Relaxed structures from a DFT study of these cases:
- the reaction Hf(py)* + pyridine(g) → Hf(py)2* (py = pyridine) at a top Hf atom (originally bonded to already come out onto the surface, 6.3 Å from its site, and has 6 F) on fluorinated monoclinic HfO2(-111), with 18.3 F per nm²
- the reaction Hf(py)2* + 4 F* → Hf vacancy + HfF4(py)2(g) (py = pyridine) at a top Hf atom (originally bonded to already come out onto the surface, 6.3 Å from its site, and has 6 F) on fluorinated monoclinic HfO2(-111), with 18.3 F per nm²
- the reaction Hf* + 4 F* → Hf vacancy + HfF4(g) at a top Hf atom (originally bonded to already come out onto the surface, 6.3 Å from its site, and has 6 F) on fluorinated monoclinic HfO2(-111), with 18.3 F per nm²
- the reaction Hf* + 4 F* + 2 pyridine(g) → Hf vacancy + HfF4(py)2(g) (py = pyridine) at a top Hf atom (originally bonded to already come out onto the surface, 6.3 Å from its site, and has 6 F) on fluorinated monoclinic HfO2(-111), with 18.3 F per nm²
- a top Hf atom (originally bonded to already come out onto the surface, 6.3 Å from its site, and has 6 F) carrying 1 py (py = pyridine) on fluorinated monoclinic HfO2(-111), with 18.3 F per nm²
- a top Hf atom (originally bonded to already come out onto the surface, 6.3 Å from its site, and has 6 F) carrying 2 py (py = pyridine) on fluorinated monoclinic HfO2(-111), with 18.3 F per nm²

They can include metastable forms and reference structures, such as a clean host or a free molecule. Learned potentials proposed many of the starting structures, and made any amorphous part.

A slab (C10F48H10Hf36N2O48), relaxed in r2SCAN+rVV10 with the first 48 atoms held:
154
Lattice="11.8704 0 0 -4.9449 11.0328 0 0 0 30" pbc="T T F"
F 9.338 1.95 6.002
F 3.736 5.632 6
F -1.868 9.308 6
F 6.496 1.331 6.55
F 0.893 5.012 6.549
F 7.156 8.689 6.55
F 2.478 2.904 6.79
F 8.741 6.584 6.793
F 3.136 10.257 6.793
F -0.059 2.375 6.91
F 6.208 6.051 6.912
F 0.603 9.726 6.913
F 7.902 3.656 7.112
F 2.297 7.333 7.113
F -3.308 11.009 7.113
F 10.588 0.273 7.436
F 4.982 3.952 7.436
F -0.624 7.63 7.437
O 4.238 0.622 7.831
Hf 9.644 2.478 7.787
O -1.368 4.301 7.831
Hf 4.039 6.155 7.787
O 4.898 7.978 7.832
Hf -1.566 9.832 7.787
Hf 6.326 0.195 8.047
Hf 0.721 3.875 8.045
Hf 6.986 7.552 8.046
Hf 3.796 2.488 8.232
Hf -1.809 6.166 8.234
Hf 4.457 9.844 8.233
F 8.348 0.873 8.5
F 2.743 4.551 8.499
F -2.862 8.229 8.502
Hf 0.484 0.349 8.714
Hf 6.749 4.027 8.713
Hf 1.143 7.705 8.713
F 1.806 2.053 8.871
O 5.873 2.157 8.941
F 8.072 5.729 8.873
O 0.267 5.835 8.941
F 2.467 9.407 8.875
O 6.533 9.512 8.942
O -0.677 2.062 9.205
O 5.588 5.74 9.205
O -0.017 9.419 9.206
O 8.494 3.226 9.455
O 2.889 6.904 9.455
O -2.716 10.583 9.456
O 3.801 2.903 10.185
O -1.79 6.586 10.168
O 4.473 10.297 10.17
O 6.61 0.185 10.503
O 1.012 3.877 10.515
O 7.254 7.559 10.479
O 0.213 0.269 10.806
O 6.479 3.94 10.817
O 0.882 7.617 10.822
Hf 5.487 1.982 11.116
Hf -0.109 5.651 11.098
Hf 6.15 9.34 11.104
O 4.855 7.78 11.23
O 4.207 0.415 11.251
Hf -0.27 2.306 11.252
O -1.384 4.084 11.274
Hf 5.967 5.994 11.289
Hf 0.378 9.681 11.325
Hf 8.541 3.495 11.516
O 4.012 5.365 11.548
Hf 2.932 7.163 11.483
Hf -2.673 10.842 11.511
O 9.666 1.692 11.614
O -1.562 9.037 11.56
Hf 8.375 0.104 11.745
Hf -2.864 7.484 11.707
Hf 2.793 3.758 11.79
O 8.015 5.552 11.984
O 2.44 9.207 12.047
O 1.757 1.84 12.052
O 7.241 1.897 12.298
O -3.971 9.279 12.301
O 1.626 5.6 12.353
O -1.196 6.496 12.633
O 5.086 10.164 12.647
O 4.489 2.846 12.694
F -0.173 2.645 13.318
O 5.963 6.306 13.336
O 0.47 10.043 13.384
O 8.704 3.682 13.594
O 3.244 7.315 13.594
O -2.266 10.961 13.59
O -3.222 7.359 13.838
O 2.415 3.697 13.923
O 8.044 0.019 13.964
F 0.701 7.504 14.025
Hf 7.662 5.398 14.076
Hf 2.152 9.117 14.147
O 0.19 0.098 14.239
Hf 1.477 1.66 14.204
Hf 7.699 2.123 14.459
O 6.444 3.801 14.536
Hf 2.023 5.699 14.479
F 6.232 8.735 14.511
F -0.006 5.173 14.56
Hf -1.291 6.904 14.591
Hf -3.534 9.382 14.562
Hf 5.197 10.756 14.645
F 5.682 1.348 14.687
F 9.761 1.678 14.771
Hf 4.502 3.407 14.77
Hf 4.904 7.099 15.046
O -1.479 8.843 14.981
O 3.974 5.324 15.06
Hf -0.683 10.714 15.089
F 3.357 1.707 15.179
F 3.979 9.1 15.249
F 9.29 5.536 15.423
F 6.694 6.224 15.705
F 0.813 2.455 15.817
F 2.309 7.34 15.767
F 1.142 9.749 15.761
F -2.798 10.833 15.899
F 7.99 8.561 16.27
F 7.726 2.058 16.368
F 1.579 4.958 16.439
F -0.462 6.609 16.514
F 5.582 10.63 16.525
F 4.729 3.216 16.67
F -1.419 3.467 16.918
F 4.832 7.321 16.937
F 4.461 0.078 16.951
Hf -0.168 4.771 17.53
H 8.574 3.925 17.798
H 11.068 1.68 18.095
C 8.521 4.922 18.215
H 6.393 4.96 18.318
C 0.236 1.716 18.392
N 0.805 2.935 18.445
N -2.176 5.565 18.382
C 7.306 5.51 18.511
H -4.494 10.639 18.521
C 0.951 0.56 18.629
C 2.115 3.025 18.744
H 2.536 4.022 18.77
C 2.309 0.655 18.896
C -2.199 6.811 18.891
C 2.899 1.91 18.961
C 7.285 6.811 18.989
H -1.237 7.288 19.028
H -2.028 10.8 19.01
H 3.961 2.025 19.123
F 0.458 5.557 19.153
H 6.342 7.313 19.169
C 8.493 7.461 19.201
H -3.341 8.473 19.58

A slab (C10F48H10Hf36N2O48), relaxed in r2SCAN+rVV10 with the first 48 atoms held:
154
Lattice="11.8704 0 0 -4.9449 11.0328 0 0 0 30" pbc="T T F"
F 9.338 1.95 6.002
F 3.736 5.632 6
F -1.868 9.308 6
F 6.496 1.331 6.55
F 0.893 5.012 6.549
F 7.156 8.689 6.55
F 2.478 2.904 6.79
F 8.741 6.584 6.793
F 3.136 10.257 6.793
F -0.059 2.375 6.91
F 6.208 6.051 6.912
F 0.603 9.726 6.913
F 7.902 3.656 7.112
F 2.297 7.333 7.113
F -3.308 11.009 7.113
F 10.588 0.273 7.436
F 4.982 3.952 7.436
F -0.624 7.63 7.437
O 4.238 0.622 7.831
Hf 9.644 2.478 7.787
O -1.368 4.301 7.831
Hf 4.039 6.155 7.787
O 4.898 7.978 7.832
Hf -1.566 9.832 7.787
Hf 6.326 0.195 8.047
Hf 0.721 3.875 8.045
Hf 6.986 7.552 8.046
Hf 3.796 2.488 8.232
Hf -1.809 6.166 8.234
Hf 4.457 9.844 8.233
F 8.348 0.873 8.5
F 2.743 4.551 8.499
F -2.862 8.229 8.502
Hf 0.484 0.349 8.714
Hf 6.749 4.027 8.713
Hf 1.143 7.705 8.713
F 1.806 2.053 8.871
O 5.873 2.157 8.941
F 8.072 5.729 8.873
O 0.267 5.835 8.941
F 2.467 9.407 8.875
O 6.533 9.512 8.942
O -0.677 2.062 9.205
O 5.588 5.74 9.205
O -0.017 9.419 9.206
O 8.494 3.226 9.455
O 2.889 6.904 9.455
O -2.716 10.583 9.456
O 3.802 2.911 10.181
O -1.792 6.583 10.166
O 4.474 10.293 10.167
O 6.609 0.186 10.496
O 1.011 3.875 10.502
O 7.246 7.556 10.48
O 0.209 0.267 10.806
O 6.479 3.942 10.815
O 0.885 7.617 10.82
Hf 5.487 1.982 11.111
Hf -0.106 5.651 11.093
Hf 6.148 9.339 11.108
O 4.202 0.421 11.238
Hf -0.265 2.307 11.255
O -1.378 4.086 11.285
Hf 5.974 5.989 11.291
O 4.851 7.776 11.262
Hf 0.368 9.683 11.307
Hf 8.543 3.499 11.517
Hf 2.931 7.148 11.49
O -1.569 9.045 11.55
Hf -2.68 10.855 11.515
O 9.669 1.694 11.609
O 4.016 5.364 11.563
Hf 8.383 0.115 11.732
Hf -2.862 7.486 11.705
Hf 2.783 3.748 11.785
O 1.746 1.85 12.05
O 8.023 5.546 11.986
O 2.443 9.203 12.033
O 7.244 1.903 12.285
O 1.631 5.592 12.341
O -3.973 9.277 12.299
O -1.176 6.525 12.619
O 5.077 10.168 12.644
O 4.479 2.843 12.683
F -0.187 2.631 13.333
O 5.981 6.297 13.338
O 0.457 10.053 13.36
O 8.723 3.677 13.602
O -2.282 10.969 13.588
O 3.195 7.311 13.675
O -3.222 7.342 13.826
O 8.039 0.026 13.949
O 2.399 3.689 13.928
Hf 7.687 5.389 14.091
F 0.743 7.506 14.068
Hf 2.145 9.164 14.099
O 0.179 0.08 14.243
Hf 1.441 1.662 14.255
Hf 7.693 2.12 14.455
O 6.446 3.794 14.498
F -0.006 5.174 14.501
Hf 2.006 5.65 14.496
F 6.215 8.724 14.472
Hf -3.534 9.37 14.545
F 5.675 1.334 14.64
Hf -1.276 6.884 14.583
Hf 4.507 3.398 14.746
Hf 5.193 10.742 14.661
F 9.754 1.664 14.811
O -1.486 8.84 14.944
Hf 4.933 7.083 15.015
O 3.983 5.315 15.066
Hf -0.701 10.714 15.073
F 3.349 1.706 15.161
F 3.94 9.083 15.245
F 9.314 5.545 15.455
F 6.696 6.178 15.719
F 1.117 9.7 15.743
F 0.803 2.348 15.905
F -2.786 10.801 15.907
F 2.243 7.238 16.011
F 7.959 8.521 16.226
F 7.69 2.023 16.354
F 1.618 4.989 16.438
F -0.279 6.816 16.402
F 5.589 10.545 16.518
F 4.788 3.135 16.62
F 4.489 0.13 16.919
F 4.859 7.37 16.898
Hf 1.199 6.544 17.871
H 2.633 3.804 18.25
F 1.919 8.169 18.576
H 0.058 9.432 18.671
C 3.372 4.408 18.759
N 3.161 5.736 18.762
N -0.705 7.517 18.794
C -0.848 8.852 18.788
H -2.146 10.542 18.819
H -1.644 5.683 18.908
C -1.808 6.753 18.913
C -2.087 9.464 18.878
F 0.54 5.125 18.965
H 7.936 6.637 19.032
C -3.075 7.294 18.996
C -3.222 8.675 18.965
H 7.663 9.125 18.967
H 4.617 2.762 19.286
H 3.856 7.589 19.342
C 4.474 3.831 19.361
C 4.054 6.529 19.383
C 5.384 4.647 20.012
C 5.164 6.018 20.028
H 6.256 4.222 20.495
H 5.844 6.696 20.526

A slab (C10F48H10Hf36N2O48), relaxed in r2SCAN+rVV10 with the first 48 atoms held:
154
Lattice="11.8704 0 0 -4.9449 11.0328 0 0 0 30" pbc="T T F"
F 9.338 1.95 6.002
F 3.736 5.632 6
F -1.868 9.308 6
F 6.496 1.331 6.55
F 0.893 5.012 6.549
F 7.156 8.689 6.55
F 2.478 2.904 6.79
F 8.741 6.584 6.793
F 3.136 10.257 6.793
F -0.059 2.375 6.91
F 6.208 6.051 6.912
F 0.603 9.726 6.913
F 7.902 3.656 7.112
F 2.297 7.333 7.113
F -3.308 11.009 7.113
F 10.588 0.273 7.436
F 4.982 3.952 7.436
F -0.624 7.63 7.437
O 4.238 0.622 7.831
Hf 9.644 2.478 7.787
O -1.368 4.301 7.831
Hf 4.039 6.155 7.787
O 4.898 7.978 7.832
Hf -1.566 9.832 7.787
Hf 6.326 0.195 8.047
Hf 0.721 3.875 8.045
Hf 6.986 7.552 8.046
Hf 3.796 2.488 8.232
Hf -1.809 6.166 8.234
Hf 4.457 9.844 8.233
F 8.348 0.873 8.5
F 2.743 4.551 8.499
F -2.862 8.229 8.502
Hf 0.484 0.349 8.714
Hf 6.749 4.027 8.713
Hf 1.143 7.705 8.713
F 1.806 2.053 8.871
O 5.873 2.157 8.941
F 8.072 5.729 8.873
O 0.267 5.835 8.941
F 2.467 9.407 8.875
O 6.533 9.512 8.942
O -0.677 2.062 9.205
O 5.588 5.74 9.205
O -0.017 9.419 9.206
O 8.494 3.226 9.455
O 2.889 6.904 9.455
O -2.716 10.583 9.456
O 3.801 2.903 10.185
O -1.79 6.585 10.169
O 4.473 10.298 10.169
O 6.61 0.185 10.502
O 1.012 3.877 10.515
O 7.254 7.559 10.479
O 0.213 0.269 10.806
O 6.479 3.94 10.817
O 0.882 7.617 10.822
Hf 5.487 1.982 11.116
Hf -0.109 5.651 11.098
Hf 6.15 9.34 11.104
O 4.854 7.78 11.229
O 4.207 0.415 11.25
Hf -0.27 2.306 11.253
O -1.384 4.084 11.274
Hf 5.967 5.994 11.289
Hf 0.378 9.681 11.324
Hf 8.54 3.495 11.516
O 4.011 5.365 11.548
Hf 2.932 7.163 11.483
Hf -2.673 10.842 11.511
O 9.666 1.692 11.615
O -1.562 9.037 11.559
Hf 8.375 0.105 11.745
Hf -2.864 7.484 11.707
Hf 2.792 3.757 11.791
O 8.016 5.552 11.984
O 2.44 9.207 12.046
O 1.757 1.84 12.052
O 7.241 1.898 12.297
O -3.971 9.279 12.301
O 1.626 5.6 12.354
O -1.195 6.497 12.633
O 5.085 10.162 12.646
O 4.489 2.845 12.694
F -0.173 2.645 13.319
O 5.962 6.307 13.335
O 0.47 10.042 13.383
O 8.704 3.682 13.594
O 3.244 7.316 13.594
O -2.265 10.96 13.59
O -3.222 7.359 13.838
O 2.414 3.695 13.924
O 8.044 0.02 13.964
F 0.702 7.504 14.03
Hf 7.661 5.398 14.076
Hf 2.152 9.118 14.146
O 0.189 0.098 14.235
Hf 1.476 1.66 14.207
Hf 7.699 2.123 14.459
O 6.443 3.801 14.533
Hf 2.023 5.698 14.48
F 6.232 8.734 14.511
F -0.007 5.173 14.56
Hf -1.292 6.903 14.592
Hf -3.535 9.382 14.562
Hf 5.197 10.756 14.644
F 5.682 1.347 14.687
F 9.761 1.678 14.775
Hf 4.502 3.405 14.769
Hf 4.902 7.099 15.048
O -1.479 8.843 14.982
O 3.974 5.322 15.059
Hf -0.683 10.713 15.087
F 3.356 1.707 15.18
F 3.979 9.101 15.25
F 9.289 5.536 15.424
F 6.692 6.222 15.705
F 0.807 2.454 15.818
F 2.316 7.336 15.769
F 1.143 9.747 15.76
F -2.804 10.835 15.898
F 7.991 8.558 16.269
F 7.723 2.064 16.369
F 1.577 4.956 16.439
F -0.46 6.611 16.514
F 5.587 10.628 16.523
F 4.729 3.216 16.67
F 4.458 0.075 16.95
F -1.423 3.475 16.934
F 4.834 7.322 16.939
Hf -0.167 4.778 17.537
H 8.569 3.953 17.797
H 11.064 1.69 18.109
C 8.522 4.948 18.219
H 6.394 5 18.323
C 0.234 1.723 18.4
N 0.808 2.94 18.447
N -2.171 5.582 18.39
C 7.311 5.542 18.518
H -4.502 10.645 18.53
C 0.947 0.565 18.634
C 2.12 3.026 18.739
H 2.545 4.022 18.761
C 2.306 0.656 18.893
C -2.187 6.826 18.904
C 2.901 1.909 18.953
C 7.298 6.84 19.004
H -1.222 7.297 19.043
H -2.033 10.799 19.004
H 3.965 2.02 19.108
F 0.465 5.563 19.158
H 6.359 7.347 19.187
C 8.51 7.481 19.219
H -3.318 8.491 19.604
